Relaxed structures: P63/mmc Mg(0001) on P-3m1 NiTe2(0001)

13 cells of Mg(0001) on 9 of NiTe2(0001), with [2-750] along [11-20]; the film is strained by +1.9% and +1.9% in the plane and −0.9% along its normal. The learned potential PET-MAD placed the film on the substrate, for up to three pairs of terminations. DFT then relaxed up to 6 Å on each side of the interface, with the rest of the substrate held and the rest of the film rigid, and the same atoms of each slab alone.

The interface (Mg65Ni27Te54), relaxed in r2SCAN+rVV10:
146
Lattice="11.5471 0 0 -5.7736 10.0001 0 0 0 40.32" pbc="T T F"
Te 1.924 1.106 7.144
Te 5.773 1.106 7.144
Te 9.623 1.106 7.144
Te 0 4.439 7.144
Te 3.849 4.439 7.144
Te 7.698 4.439 7.144
Te -1.925 7.772 7.144
Te 1.924 7.772 7.144
Te 5.773 7.772 7.144
Ni 1.925 3.326 8.471
Ni 5.774 3.326 8.471
Ni 9.623 3.326 8.471
Ni 0.001 6.659 8.471
Ni 3.85 6.659 8.471
Ni 7.699 6.659 8.471
Ni -1.924 9.993 8.471
Ni 1.925 9.993 8.471
Ni 5.774 9.993 8.471
Te -0.001 2.217 9.749
Te 3.848 2.217 9.749
Te 7.697 2.217 9.749
Te -1.926 5.55 9.749
Te 1.923 5.55 9.749
Te 5.772 5.55 9.749
Te -3.85 8.884 9.749
Te -0.001 8.884 9.749
Te 3.848 8.884 9.749
Te 1.924 1.111 12.483
Te 5.774 1.111 12.483
Te 9.623 1.111 12.483
Te 0 4.444 12.483
Te 3.849 4.444 12.483
Te 7.698 4.444 12.483
Te -1.924 7.778 12.483
Te 1.924 7.778 12.483
Te 5.774 7.778 12.483
Ni 0 0 13.786
Ni 3.849 0 13.786
Ni 7.698 0 13.786
Ni -1.925 3.333 13.786
Ni 1.924 3.333 13.786
Ni 5.774 3.333 13.786
Ni -3.849 6.667 13.786
Ni 0 6.667 13.786
Ni 3.849 6.667 13.786
Te 0 2.222 15.088
Te 3.849 2.222 15.088
Te 7.698 2.222 15.088
Te -1.924 5.556 15.088
Te 1.925 5.556 15.088
Te 5.774 5.556 15.088
Te -3.849 8.889 15.088
Te 0 8.889 15.088
Te 3.849 8.889 15.088
Te 1.952 1.118 17.745
Te 0.042 4.42 17.737
Te 3.847 4.425 17.739
Te 7.72 4.417 17.703
Te -1.88 7.776 17.705
Te 5.784 7.775 17.711
Te 5.799 1.102 17.784
Te 9.643 1.099 17.792
Te 1.956 7.766 17.791
Ni 5.78 3.344 19.049
Ni 0.012 6.635 19.042
Ni -3.83 6.663 18.983
Ni 1.944 3.319 19.068
Ni 9.627 3.322 19.056
Ni 3.87 6.666 19.058
Ni -5.73 9.998 19.057
Ni -1.884 9.986 19.059
Ni 1.946 9.993 19.144
Te -1.924 5.545 20.332
Te -3.804 8.878 20.343
Te 5.798 5.565 20.35
Te 3.846 2.196 20.524
Te 7.651 2.232 20.502
Te 0.011 2.267 20.519
Te 1.987 5.523 20.532
Te 0.044 8.805 20.485
Te 3.93 8.922 20.511
Mg 2.011 9.964 22.626
Mg 10.862 0.626 22.831
Mg 5.657 2.251 22.848
Mg 3.446 4.504 22.835
Mg 2.369 1.429 22.877
Mg 8.797 3.078 22.949
Mg 0.284 3.904 22.873
Mg 1.093 6.978 22.869
Mg 4.249 7.535 22.951
Mg -1.167 9.223 22.996
Mg 6.53 5.314 23.056
Mg -1.972 6.154 23.076
Mg -4.221 8.363 23.071
Mg 6.061 0.476 25.391
Mg 9.132 1.211 25.38
Mg 0.682 2.011 25.413
Mg 3.809 2.758 25.413
Mg 1.614 5.085 25.416
Mg 2.463 8.183 25.386
Mg 6.932 3.514 25.456
Mg -1.486 4.295 25.467
Mg 4.678 5.825 25.46
Mg -3.743 6.613 25.511
Mg -0.611 7.402 25.469
Mg 5.552 8.933 25.453
Mg -2.867 9.725 25.472
Mg 10.919 0.719 27.975
Mg 2.481 1.488 27.975
Mg 5.59 2.257 27.975
Mg 8.698 3.027 27.975
Mg 0.26 3.796 27.975
Mg 3.369 4.565 27.975
Mg 6.478 5.334 27.975
Mg -1.96 6.104 27.975
Mg 1.148 6.873 27.975
Mg 4.257 7.642 27.975
Mg -4.181 8.411 27.975
Mg -1.072 9.18 27.975
Mg 2.037 9.95 27.975
Mg 6.035 0.457 30.568
Mg 9.143 1.226 30.568
Mg 0.705 1.996 30.568
Mg 3.814 2.765 30.568
Mg 6.923 3.534 30.568
Mg -1.515 4.303 30.568
Mg 1.594 5.072 30.568
Mg 4.702 5.842 30.568
Mg -3.736 6.611 30.568
Mg -0.627 7.38 30.568
Mg 2.482 8.149 30.568
Mg 5.591 8.919 30.568
Mg -2.848 9.688 30.568
Mg 10.92 0.718 33.161
Mg 2.482 1.487 33.161
Mg 5.591 2.256 33.161
Mg 8.7 3.025 33.161
Mg 0.261 3.795 33.161
Mg 3.37 4.564 33.161
Mg 6.479 5.333 33.161
Mg -1.959 6.102 33.161
Mg 1.15 6.871 33.161
Mg 4.258 7.641 33.161
Mg -4.18 8.41 33.161
Mg -1.071 9.179 33.161
Mg 2.038 9.948 33.161

The strained slab of P63/mmc Mg(0001) alone (Mg65), relaxed in r2SCAN+rVV10:
65
Lattice="11.5471 0 0 -5.7736 10.0001 0 0 0 24" pbc="T T F"
Mg 10.918 0.715 6.831
Mg 2.48 1.485 6.83
Mg 5.59 2.252 6.831
Mg 8.698 3.02 6.829
Mg 0.26 3.79 6.829
Mg 3.369 4.561 6.83
Mg 6.478 5.33 6.83
Mg -1.962 6.098 6.83
Mg 1.148 6.867 6.831
Mg 4.257 7.638 6.827
Mg -4.181 8.407 6.83
Mg -1.073 9.175 6.829
Mg 2.037 9.944 6.829
Mg 6.034 0.458 9.418
Mg 9.14 1.229 9.419
Mg 0.704 1.996 9.419
Mg 3.814 2.769 9.418
Mg 6.923 3.538 9.419
Mg -1.516 4.304 9.417
Mg 1.592 5.073 9.42
Mg 4.702 5.846 9.418
Mg -3.736 6.614 9.42
Mg -0.628 7.382 9.419
Mg 2.481 8.151 9.417
Mg 5.589 8.921 9.418
Mg -2.848 9.692 9.419
Mg 10.92 0.715 11.987
Mg 2.482 1.484 11.987
Mg 5.591 2.254 11.987
Mg 8.699 3.023 11.987
Mg 0.261 3.792 11.987
Mg 3.37 4.561 11.987
Mg 6.479 5.331 11.987
Mg -1.96 6.1 11.987
Mg 1.149 6.869 11.987
Mg 4.258 7.638 11.987
Mg -4.18 8.408 11.987
Mg -1.071 9.177 11.987
Mg 2.038 9.946 11.987
Mg 6.036 0.454 14.58
Mg 9.145 1.223 14.58
Mg 0.706 1.992 14.58
Mg 3.815 2.761 14.58
Mg 6.924 3.53 14.58
Mg -1.514 4.3 14.58
Mg 1.595 5.069 14.58
Mg 4.703 5.838 14.58
Mg -3.735 6.607 14.58
Mg -0.626 7.377 14.58
Mg 2.483 8.146 14.58
Mg 5.592 8.915 14.58
Mg -2.847 9.684 14.58
Mg 10.921 0.714 17.173
Mg 2.483 1.483 17.173
Mg 5.592 2.252 17.173
Mg 8.701 3.022 17.173
Mg 0.262 3.791 17.173
Mg 3.371 4.56 17.173
Mg 6.48 5.329 17.173
Mg -1.958 6.099 17.173
Mg 1.151 6.868 17.173
Mg 4.259 7.637 17.173
Mg -4.179 8.406 17.173
Mg -1.07 9.175 17.173
Mg 2.039 9.945 17.173
